Relaxed surfaces of Ba2PrOsO6 (C2/m)

Miller indices refer to the conventional cell with roughly a = 10.5 Å, b = 6.1 Å, c = 6.1 Å, beta = 125.0°. A slab's termination, or an adsorbate's site, needn't be the most stable one. Unless it was free, the lattice is the bulk crystal's, which may come from another functional.

A (11-1) slab (8 Ba, 24 O, 4 Os and 4 Pr atoms), relaxed in r2SCAN with the first 20 atoms held:
40
Lattice="6.038 0 0 0.02 6.0618 0 0 0 31.1823" pbc="T T F"
O 4.276 1.571 12.185
Pr 0.031 0.073 12.383
O 1.519 1.883 12.392
Os 3.061 3.104 12.383
O 4.602 4.325 12.373
O 1.846 4.638 12.58
O 3.202 2.962 14.337
Ba 3.056 0.11 14.536
Ba 0.052 3.104 14.514
O 5.944 0.253 14.713
O 1.282 4.638 16.47
Os 0.047 0.11 16.667
O 1.589 1.331 16.658
Pr 3.076 3.141 16.667
O 4.564 4.951 16.677
O 4.87 1.644 16.865
O 0.209 6.029 18.622
Ba 3.076 0.11 18.798
Ba 0.063 3.177 18.821
O 2.95 3.32 18.997
Pr 3.03 3.105 8.049
O 1.378 4.748 8.084
O 1.392 1.428 8.234
O 4.684 4.772 8.232
Os 0.023 0.054 8.3
O 4.695 1.447 8.34
Ba 3.043 0.055 10.138
O 0.162 6.004 10.13
Ba 0.014 3.085 10.155
O 2.945 3.224 10.363
O 4.306 1.629 20.744
Pr 0.095 0.121 20.987
O 1.543 1.961 20.977
Os 3.097 3.176 20.984
O 4.651 4.385 20.964
O 1.905 4.719 21.19
Ba 3.216 0.307 22.936
O 3.255 2.989 22.924
Ba 6.029 3.067 22.935
O 5.754 0.527 23.241

A (100) slab (12 Ba, 36 O, 6 Os and 6 Pr atoms), relaxed in r2SCAN with the first 20 atoms held:
60
Lattice="8.5701 0 0 0.0741 8.5697 0 0 0 26.8969" pbc="T T F"
O 8.381 4.08 12.171
O 4.133 8.365 12.171
Ba 2.164 2.146 12.349
Ba 6.486 6.431 12.349
Ba 6.426 2.124 12.378
Ba 2.179 6.409 12.378
O 0.209 0.19 12.556
O 4.531 4.475 12.556
O 4.306 2.316 14.291
O 2.352 4.28 14.272
O 0.058 6.601 14.291
O 6.674 8.565 14.272
Os 4.305 4.27 14.499
Pr 8.59 4.27 14.499
Pr 4.342 8.555 14.499
Os 8.627 8.555 14.499
O 8.552 1.939 14.707
O 6.258 4.26 14.726
O 4.304 6.224 14.707
O 2.01 8.545 14.726
O 3.809 4.174 7.947
O 8.131 8.46 7.947
O 4.52 0.104 8.256
Ba 6.45 1.899 8.257
Ba 2.24 2.209 8.262
O 0.272 4.389 8.256
Ba 2.202 6.183 8.257
Ba 6.562 6.494 8.262
O 6.668 4.094 9.964
O 2.42 8.379 9.964
O 0.194 2.289 10.068
O 4.516 6.574 10.068
Os 0.041 4.238 10.186
Pr 4.369 4.253 10.195
Pr 0.121 8.537 10.195
Os 4.363 8.523 10.186
O 4.147 1.922 10.324
O 8.469 6.207 10.324
O 6.245 0.1 10.444
O 1.998 4.385 10.443
O 4.117 4.098 16.516
O 8.439 8.383 16.516
Ba 6.432 2.136 16.715
Ba 2.184 6.421 16.715
O 4.43 0.134 16.752
Ba 2.117 2.103 16.751
O 0.182 4.419 16.752
Ba 6.439 6.388 16.751
O 8.55 2.311 18.539
O 6.627 4.252 18.529
O 4.302 6.596 18.539
O 2.379 8.537 18.529
Os 8.583 4.266 18.579
Os 4.335 8.551 18.579
O 4.245 1.897 18.777
O 1.926 4.237 18.788
Pr 4.264 4.235 18.824
O 8.567 6.182 18.777
O 6.248 8.522 18.788
Pr 8.586 8.52 18.824
